Relaxed structures from a DFT study of a vacancy of Sn in free-standing monolayer SnO

They can include metastable forms and reference structures, such as a clean host or a free molecule. Learned potentials proposed many of the starting structures, and made any amorphous part.

A slab (O50Sn49, charge +1, net moment 1 μB), relaxed in r2SCAN+rVV10:
99
Lattice="18.7767 0 0 0 18.7767 0 0 0 18" pbc="T T F"
Sn 13.031 16.913 7.348
Sn 9.487 12.941 7.383
Sn 13.269 12.955 7.394
Sn 9.456 16.834 7.425
Sn 16.736 17.065 7.418
Sn 16.862 1.912 7.511
Sn 12.987 2.04 7.477
Sn 1.747 9.264 7.496
Sn 5.459 9.526 7.492
Sn 9.345 9.487 7.502
Sn 1.808 13.195 7.519
Sn 5.542 13.216 7.511
Sn 16.927 13.218 7.52
Sn 9.29 1.915 7.56
Sn 1.996 5.365 7.602
Sn 17.023 5.374 7.62
Sn 5.691 5.741 7.581
Sn 13.095 5.737 7.574
Sn 9.254 5.83 7.608
Sn 17.08 9.203 7.594
Sn 13.326 9.278 7.56
Sn 1.991 1.74 7.716
Sn 5.591 16.828 7.669
Sn 5.591 1.83 8.01
O 0.086 2.061 8.37
O 7.489 13.038 8.422
O 13.113 14.897 8.412
O 0.045 16.706 8.388
O 12.994 0.06 8.472
O 16.639 0.054 8.528
O 11.353 9.402 8.535
O 1.704 11.325 8.477
O 11.419 12.897 8.523
O 9.513 14.788 8.498
O 3.528 16.351 8.501
O 15.055 5.575 8.634
O 1.815 7.373 8.611
O 7.321 9.642 8.585
O 17.104 11.366 8.618
O 14.82 16.905 8.564
O 9.452 18.724 8.585
O 11.145 1.989 8.742
O 14.793 2.015 8.673
O 5.753 3.891 8.749
O 9.24 3.859 8.667
O 12.954 3.934 8.729
O 3.831 5.714 8.714
O 11.102 5.845 8.738
O 17.137 7.247 8.707
O 5.567 7.692 8.682
O 3.548 9.429 8.684
O 13.39 11.109 8.71
O 5.312 11.462 8.724
O 15.095 13.124 8.655
O 16.755 15.166 8.691
O 7.693 16.75 8.686
O 11.272 16.8 8.668
O 2.393 3.456 8.828
O 9.255 7.792 8.792
O 15.335 9.264 8.809
O 9.411 11.238 8.821
O 0.126 13.514 8.816
O 5.7 14.949 8.817
O 7.511 1.734 8.899
O 0.221 5.26 8.857
O 7.482 5.848 8.929
O 13.239 7.529 8.887
O 0.035 9.305 8.933
O 3.348 13.385 8.93
O 16.861 3.634 8.977
Sn 1.836 17.223 8.982
O 5.605 18.349 9.153
O 2.396 0.275 9.351
Sn 14.876 0.066 9.73
Sn 11.336 14.857 9.698
Sn 11.274 -0.002 9.792
Sn 11.391 11.182 9.829
Sn 7.444 11.365 9.825
Sn 7.697 14.869 9.772
Sn 14.821 15.066 9.758
O 4.631 1.925 9.888
Sn 14.885 3.762 9.927
Sn 11.131 3.874 9.89
Sn 15.18 7.366 9.93
Sn 3.692 7.556 9.854
Sn 11.222 7.659 9.909
Sn 7.393 7.783 9.928
Sn 0.033 11.231 9.899
Sn 15.201 11.232 9.867
Sn 3.525 11.311 9.872
Sn 18.479 15.198 9.871
Sn 0.028 3.434 9.966
Sn 7.533 3.883 9.996
Sn 0.125 7.248 9.955
Sn 7.714 18.578 9.962
Sn 3.975 3.946 10.179
Sn 3.901 14.984 10.164
O 1.63 15.808 10.379
Sn 4.197 0.119 10.652

A slab (O50Sn49, charge +1, net moment 3 μB), relaxed in r2SCAN+rVV10:
99
Lattice="18.7767 0 0 0 18.7767 0 0 0 18" pbc="T T F"
Sn 9.512 1.974 7.738
Sn 16.754 16.879 7.684
Sn 13.083 1.903 7.785
Sn 5.785 1.989 7.785
Sn 5.575 5.616 7.819
Sn 9.456 5.829 7.753
Sn 13.246 5.83 7.81
Sn 1.823 9.334 7.843
Sn 5.444 9.291 7.827
Sn 9.316 9.361 7.801
Sn 17.077 9.449 7.848
Sn 13.264 9.475 7.822
Sn 9.267 12.936 7.813
Sn 13.071 13.001 7.787
Sn 5.624 13.081 7.802
Sn 16.963 13.224 7.771
Sn 2.001 13.28 7.786
Sn 12.969 16.722 7.763
Sn 9.384 16.827 7.792
Sn 5.817 16.947 7.782
Sn 2.012 17.056 7.76
Sn 16.881 5.59 7.919
Sn 1.78 5.416 7.954
Sn 16.72 1.809 8.14
Sn 1.838 1.828 8.227
O 18.763 16.795 8.456
O 9.475 0.035 8.84
O 11.306 9.42 8.843
O 1.881 11.368 8.838
O 15.067 13.13 8.843
O 13.014 18.685 8.828
O 16.527 18.675 8.814
O 5.825 0.15 8.935
O 7.707 2.021 8.937
O 18.639 2.001 8.86
O 13.138 3.89 8.859
O 9.529 3.951 8.856
O 7.531 5.732 8.866
O 11.376 5.869 8.93
O 7.328 9.287 8.909
O 11.144 12.925 8.935
O 9.304 14.857 8.892
O 5.763 15.005 8.878
O 14.795 16.707 8.93
O 3.848 1.96 8.954
O 11.308 1.963 9.035
O 3.669 5.472 9.041
O 1.762 7.335 8.95
O 5.456 7.42 9.046
O 17.024 7.513 8.968
O 15.255 9.514 8.995
O 5.458 11.173 8.965
O 17.121 11.421 8.95
O 7.421 12.969 9.049
O 3.778 13.237 9.031
O 0.147 13.398 8.963
O 12.985 14.804 8.974
O 16.859 15.083 9.034
O 2.042 15.271 9.026
O 4.036 16.975 8.987
O 2.093 18.766 9.036
O 14.823 1.856 9.139
O 16.676 3.663 9.14
O 5.744 3.797 9.055
O 15.052 5.731 9.12
O 9.383 7.606 9.09
O 13.306 7.702 9.062
O 3.566 9.303 9.109
O 9.26 11.084 9.101
O 13.219 11.248 9.119
O 11.173 16.759 9.058
O 7.605 16.924 9.076
O 18.686 5.424 9.173
O 0.093 9.418 9.183
O 1.847 3.577 9.376
Sn 0.054 15.29 9.818
Sn 3.964 0.02 10.14
Sn 7.667 0.1 10.122
Sn 7.672 3.881 10.105
Sn 11.311 3.924 10.094
Sn 11.143 14.833 10.144
Sn 14.901 14.923 10.126
Sn 14.811 18.589 10.091
Sn 11.242 18.751 10.113
Sn 14.82 3.823 10.246
Sn 3.627 7.399 10.214
Sn 0.008 7.459 10.247
Sn 7.439 7.501 10.158
Sn 15.144 7.644 10.217
Sn 11.328 7.651 10.163
Sn 7.362 11.113 10.19
Sn 11.222 11.16 10.183
Sn 3.669 11.28 10.166
Sn 0.125 11.402 10.166
Sn 15.154 11.352 10.158
Sn 7.526 14.942 10.154
Sn 3.935 15.126 10.16
Sn 18.627 3.614 10.316
Sn 3.893 3.719 10.287

A slab (O50Sn49, charge +2), relaxed in HSE06:
99
Lattice="18.8887 0 0 0 18.8887 0 0 0 18" pbc="T T F"
Sn 16.86 5.922 7.328
Sn 2.012 12.975 7.328
Sn 13.032 5.693 7.369
Sn 2.087 9.368 7.417
Sn 16.784 9.529 7.417
Sn 5.84 13.203 7.369
Sn 9.554 1.728 7.6
Sn 13.446 1.717 7.587
Sn 9.485 5.497 7.648
Sn 1.974 5.73 7.56
Sn 5.921 9.273 7.578
Sn 12.951 9.624 7.578
Sn 16.898 13.167 7.561
Sn 9.387 13.4 7.648
Sn 5.426 17.18 7.585
Sn 9.319 17.168 7.6
Sn 9.436 9.449 7.693
Sn 17.11 1.817 7.775
Sn 1.762 17.079 7.774
Sn 5.541 2.001 7.883
Sn 5.651 5.444 7.893
Sn 13.221 13.453 7.894
Sn 13.332 16.895 7.886
O 1.246 3.813 8.338
O 18.88 9.448 8.317
O 17.627 15.084 8.337
O 18.847 6.046 8.437
O 0.025 12.85 8.437
O 2.241 0.236 8.542
O 13.269 3.678 8.473
O 14.893 5.82 8.453
O 12.942 7.618 8.483
O 5.93 11.279 8.483
O 3.978 13.076 8.453
O 5.603 15.218 8.472
O 16.631 18.661 8.542
O 7.505 1.837 8.638
O 16.911 4.117 8.577
O 16.783 7.721 8.632
O 2.089 11.175 8.632
O 1.961 14.779 8.577
O 11.367 17.059 8.639
O 11.596 1.595 8.692
O 9.495 7.421 8.733
O 4.077 9.366 8.653
O 14.795 9.531 8.653
O 9.377 11.476 8.734
O 7.276 17.301 8.69
O 9.637 3.469 8.823
O 11.356 5.505 8.814
O 2.021 7.691 8.773
O 16.851 11.205 8.774
O 7.516 13.392 8.813
O 9.235 15.427 8.823
O 15.265 1.965 8.881
O 7.69 5.362 8.903
O 5.785 7.295 8.918
O 13.088 11.602 8.918
O 11.182 13.535 8.903
O 3.607 16.931 8.88
O 9.436 0.004 8.961
Sn 1.529 1.984 8.973
O 7.654 9.323 8.967
O 11.218 9.574 8.967
Sn 17.344 16.913 8.973
O 5.308 0.282 9.072
O 3.638 5.515 9.068
O 15.236 13.381 9.07
O 13.564 18.615 9.075
O 5.611 3.634 9.321
O 13.262 15.262 9.322
O 18.507 1.962 9.415
O 0.366 16.935 9.416
Sn 15.047 4.006 9.741
Sn 14.88 7.625 9.724
Sn 18.834 7.766 9.695
Sn 0.038 11.131 9.695
Sn 3.991 11.272 9.724
Sn 3.824 14.891 9.74
Sn 18.579 4.315 9.823
Sn 0.292 14.582 9.824
Sn 11.542 3.612 9.867
Sn 11.331 7.489 9.919
Sn 7.541 11.407 9.919
Sn 7.33 15.285 9.866
Sn 7.462 0.076 10.007
Sn 7.678 7.415 10.047
Sn 3.817 7.616 9.996
Sn 15.055 11.281 9.997
Sn 11.194 11.483 10.047
Sn 11.409 18.82 10.008
O 3.101 2.304 10.089
Sn 7.785 3.576 10.079
Sn 11.087 15.32 10.08
O 15.773 16.592 10.09
Sn 15.259 0.164 10.233
Sn 3.614 18.732 10.232
Sn 4.022 4.093 10.671
Sn 14.852 14.804 10.672

A slab (O50Sn49, charge +2), relaxed in HSE06:
99
Lattice="18.8887 0 0 0 18.8887 0 0 0 18" pbc="T T F"
Sn 16.837 9.214 7.376
Sn 12.92 5.573 7.48
Sn 13.085 9.341 7.54
Sn 1.883 9.476 7.453
Sn 13.239 1.801 7.636
Sn 16.968 5.54 7.582
Sn 9.321 5.598 7.639
Sn 2.051 5.756 7.554
Sn 5.921 9.631 7.555
Sn 9.581 9.616 7.624
Sn 1.749 13.059 7.581
Sn 5.751 13.23 7.571
Sn 16.84 13.164 7.624
Sn 5.834 5.746 7.685
Sn 9.681 13.447 7.733
Sn 9.287 1.626 7.752
Sn 13.404 13.389 7.755
Sn 5.503 16.878 7.803
Sn 9.393 16.986 7.777
Sn 13.353 17.12 7.803
Sn 17.112 2.031 7.923
Sn 1.661 16.875 7.945
Sn 5.411 1.746 8.1
O 2.576 3.774 8.424
O 14.933 5.573 8.438
O 16.745 11.134 8.431
O 18.721 9.334 8.459
O 3.924 9.582 8.518
O 2.258 0.038 8.589
O 9.427 7.61 8.599
O 14.969 9.168 8.637
O 13.283 11.341 8.595
O 3.713 13.06 8.559
O 15.128 2.221 8.689
O 12.966 3.719 8.662
O 3.934 5.965 8.749
O 16.98 7.323 8.705
O 12.985 7.376 8.705
O 5.942 7.742 8.691
O 1.959 7.763 8.749
O 7.706 13.349 8.688
O 11.455 17.103 8.73
O 11.334 1.62 8.767
Sn 2.021 1.942 8.836
O 9.314 3.471 8.822
O 0.322 5.611 8.85
O 7.805 9.707 8.839
O 1.728 11.223 8.79
O 5.818 11.457 8.848
O 18.564 13.024 8.84
O 11.064 5.526 8.857
O 11.356 9.479 8.904
O 9.737 11.617 8.853
O 1.694 14.724 8.933
O 5.583 14.97 8.897
O 7.436 16.905 8.885
O 16.796 0.207 9.013
O 7.314 1.639 9.006
O 5.654 3.803 8.992
O 7.626 5.62 9.006
O 15.178 13.229 9.008
O 11.696 13.529 9.006
O 3.516 16.66 8.958
O 9.565 15.233 9.063
O 9.351 18.747 9.1
O 13.542 18.836 9.067
O 16.994 4.01 9.155
O 17.005 15.351 9.165
O 13.639 15.54 9.152
O 5.404 18.614 9.169
O 0.178 2.325 9.314
Sn 17.336 17.287 9.512
O 0.339 16.927 9.684
O 3.764 1.873 9.833
Sn 14.971 7.368 9.79
Sn 0.031 7.594 9.821
Sn 3.891 7.827 9.839
Sn 15.086 11.135 9.832
Sn 18.671 11.064 9.796
Sn 3.818 11.307 9.842
Sn 11.205 3.629 9.94
Sn 14.863 3.94 9.901
Sn 11.215 7.489 9.942
Sn 7.698 7.71 9.951
Sn 11.531 11.408 10.004
Sn 7.73 11.53 9.982
Sn 3.681 14.765 9.998
Sn 7.565 3.697 10.111
Sn 3.926 4.177 10.138
Sn 7.542 15.055 10.056
Sn 11.337 18.847 10.086
Sn 11.513 15.316 10.153
Sn 7.436 18.695 10.211
Sn 18.707 4.166 10.334
Sn 0.055 14.623 10.261
Sn 3.643 18.471 10.319
Sn 15.052 0.422 10.458
Sn 15.187 15.006 10.489
O 15.727 17.258 10.624

A slab (O50Sn49, charge +2, net moment 2 μB), relaxed in HSE06:
99
Lattice="18.8887 0 0 0 18.8887 0 0 0 18" pbc="T T F"
Sn 1.959 13.039 7.309
Sn 5.919 9.585 7.426
Sn 17.004 17.03 7.421
Sn 9.354 1.728 7.518
Sn 13.232 2.046 7.469
Sn 1.941 9.485 7.466
Sn 16.685 12.948 7.481
Sn 5.915 13.359 7.453
Sn 1.854 17.054 7.467
Sn 9.268 5.468 7.573
Sn 5.616 5.64 7.578
Sn 16.896 9.265 7.641
Sn 9.427 9.417 7.602
Sn 13.41 17.098 7.567
Sn 13.112 5.662 7.657
Sn 13.005 9.267 7.712
Sn 13.133 13.161 7.668
Sn 9.617 13.416 7.652
Sn 5.545 17.026 7.665
Sn 9.499 17.148 7.666
Sn 5.497 1.714 7.778
Sn 17.282 2.152 7.768
Sn 2.004 5.603 7.76
Sn 17.05 5.65 8.1
O 16.967 0.155 8.248
O 5.845 7.596 8.441
O 18.682 13.028 8.404
O 3.893 13.175 8.359
O 11.373 1.793 8.472
O 4.033 9.608 8.494
O 18.835 16.736 8.486
O 2.131 0.02 8.589
O 7.424 1.646 8.623
O 2.482 3.595 8.599
O 18.886 9.501 8.606
O 9.532 11.45 8.628
O 5.946 11.522 8.615
O 1.788 14.783 8.561
O 16.836 14.924 8.557
O 13.598 0.32 8.711
O 9.329 3.52 8.719
O 11.148 5.489 8.742
O 9.241 7.347 8.667
O 1.94 11.347 8.671
O 13.354 15.223 8.655
O 3.589 16.732 8.69
O 11.611 17.269 8.695
O 13.178 3.73 8.754
O 7.347 5.364 8.832
O 14.967 5.719 8.835
O 3.884 5.825 8.841
O 2.035 7.81 8.794
O 14.942 9.226 8.791
O 13.035 11.172 8.799
O 16.79 11.155 8.761
O 7.782 13.466 8.768
O 5.704 15.135 8.766
O 7.472 17.141 8.753
O 7.659 9.511 8.858
O 14.93 13.067 8.876
O 9.611 15.432 8.916
O 15.294 17.11 8.866
O 9.482 0.013 8.982
O 15.616 2.27 9.038
O 12.973 7.433 8.983
O 17.111 7.54 9.016
O 11.091 9.298 8.955
O 11.404 13.374 8.979
Sn 1.721 1.85 9.077
O 5.435 3.325 9.123
O 5.312 18.877 9.063
O 0.446 5.675 9.241
O 18.755 2.398 9.345
Sn 18.781 14.894 9.355
Sn 15.424 0.206 9.584
Sn 3.949 11.412 9.699
Sn 3.956 7.779 9.805
Sn 18.856 11.305 9.773
Sn 3.714 14.886 9.762
Sn 11.467 0.139 9.901
Sn 11.236 3.638 9.854
O 16.982 4.597 9.928
Sn 7.482 7.529 9.875
Sn 7.687 11.473 9.891
Sn 15.123 15.057 9.911
Sn 7.473 3.561 9.983
Sn 11.055 7.37 10.009
Sn 0.214 7.77 10.036
Sn 14.963 11.16 9.98
Sn 11.23 11.296 10.01
Sn 7.595 15.247 9.97
Sn 11.502 15.32 9.981
Sn 7.52 18.866 10.033
Sn 14.924 7.515 10.091
Sn 3.833 3.889 10.332
Sn 14.957 3.958 10.254
Sn 3.636 18.487 10.309
O 3.125 1.739 10.438
Sn 18.812 4.214 10.691

A slab (O50Sn49, charge +1, net moment 1 μB), relaxed in HSE06:
99
Lattice="18.8887 0 0 0 18.8887 0 0 0 18" pbc="T T F"
Sn 2.128 13.087 7.493
Sn 16.765 13.098 7.493
Sn 1.937 16.934 7.547
Sn 9.442 1.89 7.611
Sn 9.452 5.453 7.636
Sn 5.854 9.343 7.641
Sn 13.038 9.357 7.641
Sn 2.015 9.524 7.586
Sn 16.862 9.531 7.586
Sn 5.961 13.219 7.604
Sn 12.925 13.236 7.608
Sn 16.963 16.927 7.55
Sn 5.622 17.071 7.639
Sn 13.26 17.068 7.642
Sn 5.373 1.931 7.723
Sn 13.512 1.916 7.724
Sn 13.375 5.545 7.712
Sn 5.519 5.554 7.712
Sn 9.451 9.231 7.688
Sn 9.44 13.277 7.686
Sn 9.437 17.249 7.653
Sn 1.761 5.787 7.828
Sn 17.113 5.782 7.829
O 0.003 13.089 8.403
O 0.01 16.58 8.446
Sn 1.414 1.822 8.536
Sn 17.476 1.812 8.54
O 7.373 1.909 8.626
O 11.512 1.898 8.625
O 18.881 9.643 8.577
O 4.057 13.147 8.637
O 14.836 13.167 8.634
O 16.924 18.748 8.642
O 1.976 18.76 8.633
O 7.47 5.436 8.733
O 11.434 5.429 8.74
O 3.982 9.497 8.746
O 9.445 11.23 8.678
O 5.965 11.29 8.724
O 12.924 11.311 8.725
O 5.83 15.152 8.732
O 13.051 15.159 8.748
O 9.435 15.387 8.746
O 5.668 7.42 8.825
O 13.226 7.423 8.81
O 14.9 9.512 8.756
O 2.053 11.364 8.812
O 16.831 11.375 8.811
O 1.994 14.816 8.801
O 16.909 14.826 8.807
O 3.758 16.829 8.843
O 15.132 16.824 8.834
O 7.482 17.263 8.775
O 11.391 17.261 8.771
O 5.385 0.098 8.862
O 13.498 0.086 8.87
O 9.448 3.625 8.896
O 9.456 7.234 8.852
O 1.931 7.799 8.875
O 16.939 7.799 8.868
O 7.659 9.22 8.935
O 11.242 9.231 8.94
O 9.438 0.201 8.965
O 5.421 3.717 9.001
O 13.471 3.697 8.999
O 1.593 3.889 9.042
O 17.287 3.879 9.042
O 3.607 5.697 8.963
O 15.274 5.688 8.974
O 7.731 13.293 8.993
O 11.147 13.303 8.992
O 3.361 1.991 9.113
O 15.529 1.971 9.12
O 18.879 6.011 9.096
Sn 0.008 14.868 9.488
Sn 18.887 11.402 9.804
Sn 4.007 11.339 9.9
Sn 14.881 11.356 9.902
Sn 3.921 14.968 9.922
Sn 14.972 14.975 9.925
Sn 11.433 0.149 9.971
Sn 7.444 0.155 9.97
O 0.003 1.925 10.049
Sn 7.478 3.662 9.973
Sn 11.415 3.653 9.974
Sn 7.565 7.314 10.002
Sn 11.339 7.317 10.001
Sn 3.817 7.657 10.015
Sn 15.064 7.659 10.015
Sn 18.879 7.929 10.02
Sn 7.69 11.259 10.001
Sn 11.199 11.268 10.002
Sn 7.613 15.277 9.975
Sn 11.26 15.281 9.979
Sn 3.61 18.724 10.036
Sn 15.28 18.715 10.038
Sn 3.62 3.871 10.191
Sn 15.266 3.857 10.195
Sn 18.884 4.123 10.507

A slab (O50Sn49, charge +1, net moment 3 μB), relaxed in HSE06:
99
Lattice="18.8887 0 0 0 18.8887 0 0 0 18" pbc="T T F"
Sn 16.845 16.966 7.673
Sn 13.157 1.906 7.804
Sn 5.81 2.013 7.802
Sn 9.571 1.995 7.754
Sn 5.593 5.638 7.843
Sn 9.515 5.862 7.773
Sn 13.337 5.861 7.829
Sn 5.465 9.332 7.849
Sn 9.367 9.398 7.823
Sn 13.34 9.534 7.84
Sn 9.308 12.998 7.836
Sn 13.125 13.076 7.81
Sn 5.661 13.152 7.826
Sn 2.031 13.346 7.786
Sn 17.047 13.305 7.777
Sn 13.027 16.81 7.784
Sn 9.426 16.93 7.813
Sn 5.857 17.045 7.809
Sn 2.021 17.155 7.754
Sn 16.975 5.625 7.934
Sn 1.829 9.38 7.857
Sn 17.173 9.515 7.86
Sn 1.772 5.45 7.974
Sn 16.82 1.796 8.184
Sn 1.829 1.824 8.279
O 18.871 16.879 8.419
O 9.527 0.044 8.844
O 1.896 11.436 8.825
O 15.146 13.215 8.838
O 13.078 18.785 8.837
O 16.599 18.764 8.798
O 5.861 0.18 8.945
O 18.736 1.989 8.896
O 7.76 2.055 8.934
O 13.224 3.911 8.869
O 9.597 3.99 8.872
O 7.567 5.762 8.866
O 11.462 5.913 8.933
O 7.353 9.321 8.919
O 11.376 9.465 8.851
O 0.172 13.49 8.945
O 9.34 14.937 8.893
O 5.811 15.08 8.886
O 14.859 16.782 8.934
O 3.844 1.982 8.951
O 11.376 1.979 9.045
O 1.753 7.371 8.962
O 17.122 7.566 8.961
O 15.356 9.591 9.006
O 5.476 11.226 8.977
O 17.23 11.513 8.953
O 11.184 12.986 8.954
O 3.796 13.322 9.035
O 13.035 14.875 8.995
O 16.967 15.168 9.049
O 4.101 17.074 9.02
O 2.123 18.865 9.032
O 14.913 1.851 9.134
O 16.768 3.663 9.131
O 5.766 3.818 9.079
O 3.664 5.49 9.053
O 15.152 5.761 9.139
O 5.466 7.446 9.057
O 9.436 7.642 9.109
O 13.406 7.754 9.064
O 3.571 9.346 9.121
O 9.304 11.12 9.112
O 13.29 11.316 9.129
O 7.462 13.021 9.068
O 2.058 15.395 9.05
O 11.219 16.852 9.068
O 7.645 17.035 9.096
O 18.775 5.453 9.188
O 0.089 9.483 9.183
O 1.825 3.586 9.384
Sn 0.061 15.374 9.757
Sn 3.994 0.019 10.145
Sn 7.71 0.117 10.118
Sn 7.714 3.908 10.104
Sn 11.386 3.949 10.093
Sn 0.129 11.471 10.149
Sn 11.186 14.916 10.147
Sn 14.979 15.006 10.125
Sn 14.887 18.677 10.087
Sn 11.298 18.862 10.111
Sn 14.914 3.833 10.243
Sn 3.634 7.433 10.217
Sn 7.476 7.531 10.157
Sn 18.881 7.509 10.242
Sn 11.402 7.691 10.161
Sn 15.24 7.694 10.213
Sn 7.4 11.158 10.193
Sn 11.276 11.212 10.185
Sn 3.683 11.342 10.16
Sn 15.235 11.429 10.153
Sn 7.567 15.023 10.156
Sn 3.964 15.22 10.164
Sn 18.723 3.637 10.327
Sn 3.894 3.732 10.287

A slab (O50Sn49), relaxed in HSE06:
99
Lattice="18.8887 0 0 0 18.8887 0 0 0 18" pbc="T T F"
Sn 9.581 13 7.392
Sn 13.398 13.019 7.431
Sn 9.548 16.921 7.426
Sn 13.154 17.021 7.382
Sn 13.061 2.068 7.529
Sn 9.4 9.531 7.538
Sn 5.597 13.273 7.534
Sn 9.361 1.929 7.581
Sn 16.991 1.894 7.607
Sn 5.714 5.791 7.643
Sn 13.181 5.762 7.624
Sn 9.283 5.873 7.649
Sn 1.759 9.341 7.607
Sn 13.413 9.297 7.601
Sn 5.469 9.609 7.575
Sn 17.055 13.329 7.632
Sn 16.932 17.136 7.555
Sn 2.023 5.402 7.699
Sn 17.136 5.409 7.69
Sn 17.194 9.285 7.68
Sn 1.726 13.296 7.686
Sn 5.539 16.887 7.677
Sn 2.001 1.736 7.837
Sn 5.668 1.837 7.986
O 7.557 13.07 8.391
O 13.229 14.979 8.405
O 13.045 0.09 8.481
O 0.1 2.083 8.478
O 11.529 12.955 8.534
O 9.598 14.841 8.486
O 16.731 0.076 8.642
O 11.416 9.419 8.556
O 7.363 9.713 8.627
O 1.695 11.388 8.588
O 3.553 16.442 8.558
O 0.003 16.762 8.637
O 14.893 17.054 8.634
O 9.549 18.839 8.553
O 14.861 2.049 8.711
O 5.809 3.892 8.748
O 9.271 3.897 8.686
O 15.149 5.601 8.671
O 1.85 7.41 8.704
O 5.596 7.756 8.736
O 13.465 11.119 8.728
O 17.184 11.375 8.719
O 15.174 13.139 8.728
O 16.782 15.232 8.69
O 7.805 16.848 8.674
O 11.361 16.883 8.667
O 11.199 2.035 8.779
O 13.018 3.985 8.791
O 3.881 5.741 8.799
O 11.136 5.885 8.75
O 17.246 7.274 8.778
O 9.284 7.839 8.824
O 15.411 9.271 8.84
O 3.571 9.493 8.772
O 9.498 11.293 8.821
O 5.337 11.547 8.792
O 5.788 15.025 8.752
O 7.574 1.715 8.887
O 2.414 3.486 8.91
O 0.229 5.293 8.917
O 13.307 7.541 8.928
O 16.964 3.66 9.039
O 7.505 5.89 8.978
O 0.043 9.342 9.01
O 0.05 13.544 8.979
O 3.316 13.456 9.04
Sn 1.824 17.223 9.104
O 5.667 18.418 9.147
O 2.398 0.178 9.4
Sn 11.437 14.933 9.678
Sn 7.743 14.963 9.728
Sn 14.95 0.071 9.773
O 4.633 1.894 9.817
Sn 11.483 11.232 9.824
Sn 7.524 11.452 9.829
Sn 14.938 15.165 9.774
Sn 11.338 18.879 9.783
Sn 11.177 3.911 9.908
Sn 3.726 7.606 9.92
Sn 11.28 7.692 9.92
Sn 15.274 11.275 9.906
Sn 3.548 11.413 9.945
Sn 7.777 18.652 9.923
Sn 0.008 3.483 10.036
Sn 14.972 3.783 9.96
Sn 7.575 3.908 10
Sn 0.126 7.306 10.012
Sn 15.271 7.396 9.96
Sn 7.43 7.845 9.958
Sn 0.006 11.315 9.988
Sn 4.037 3.921 10.202
Sn 18.501 15.216 10.236
Sn 3.858 15.062 10.262
O 1.771 15.792 10.451
Sn 4.248 0.089 10.618

A slab (O50Sn49, net moment 2 μB), relaxed in HSE06:
99
Lattice="18.8887 0 0 0 18.8887 0 0 0 18" pbc="T T F"
Sn 1.97 16.882 7.698
Sn 16.914 16.874 7.692
Sn 9.452 2.066 7.818
Sn 9.445 5.669 7.823
Sn 9.437 9.198 7.782
Sn 5.606 9.37 7.798
Sn 13.277 9.374 7.796
Sn 1.843 9.62 7.806
Sn 17.058 9.624 7.804
Sn 5.878 13.125 7.762
Sn 9.44 13.064 7.812
Sn 13.009 13.114 7.761
Sn 1.964 13.341 7.77
Sn 16.932 13.333 7.769
Sn 5.859 17.003 7.829
Sn 13.031 16.991 7.825
Sn 5.574 1.969 7.893
Sn 13.321 1.971 7.893
Sn 1.779 5.679 7.887
Sn 5.469 5.658 7.86
Sn 13.42 5.673 7.858
Sn 17.11 5.689 7.885
Sn 9.448 17.109 7.859
Sn 1.797 1.68 8.336
Sn 17.078 1.684 8.332
O 18.885 16.605 8.393
O 3.983 13.215 8.822
O 14.91 13.201 8.815
O 5.98 15.016 8.841
O 12.911 15.002 8.84
O 9.444 15.109 8.839
O 7.513 2.086 8.926
O 11.39 2.088 8.934
O 7.418 5.665 8.876
O 11.471 5.675 8.875
O 1.781 7.668 8.888
O 17.116 7.678 8.89
O 7.505 9.211 8.898
O 11.371 9.214 8.892
O 9.436 11.034 8.892
O 0.005 13.406 8.864
O 2.161 18.648 8.904
O 16.714 18.648 8.887
O 5.713 0.124 9
O 13.181 0.115 8.99
O 9.453 0.232 8.975
O 5.464 7.516 9.021
O 13.421 7.53 9.025
O 3.695 9.533 8.973
O 15.198 9.539 8.96
O 0.009 9.671 9.03
O 5.765 11.227 8.957
O 13.119 11.222 8.965
O 1.914 11.534 8.985
O 16.988 11.532 8.991
O 2.109 15.129 9.035
O 16.78 15.118 9.032
O 4.142 16.875 9.049
O 14.748 16.862 9.047
O 1.783 3.687 9.07
O 17.095 3.694 9.061
O 5.494 3.833 9.107
O 13.4 3.847 9.099
O 9.45 3.914 9.085
O 3.554 5.676 9.099
O 15.335 5.693 9.097
O 9.44 7.398 9.125
O 7.717 13.048 9.098
O 11.164 13.041 9.094
O 7.652 17.125 9.115
O 11.244 17.116 9.116
O 3.672 1.888 9.201
O 15.209 1.892 9.21
O -0.001 5.686 9.175
O 18.88 1.793 9.304
Sn -0.001 15.265 9.996
Sn 7.462 7.458 10.148
Sn 11.421 7.465 10.147
Sn 7.609 11.124 10.13
Sn 11.269 11.121 10.129
Sn 3.839 11.417 10.096
Sn 15.054 11.413 10.094
Sn 0.007 11.587 10.132
Sn 4.003 15.028 10.1
Sn 11.212 15.044 10.135
Sn 14.887 15.015 10.096
Sn 7.677 15.051 10.136
Sn 7.585 0.163 10.163
Sn 11.316 0.157 10.162
Sn 7.496 3.873 10.16
Sn 11.402 3.88 10.16
Sn 3.622 7.641 10.159
Sn 0.004 7.733 10.158
Sn 15.268 7.654 10.157
Sn 3.882 18.693 10.186
Sn 15.005 18.684 10.181
Sn 3.679 3.82 10.286
Sn 15.207 3.832 10.284
Sn 18.882 3.789 10.308
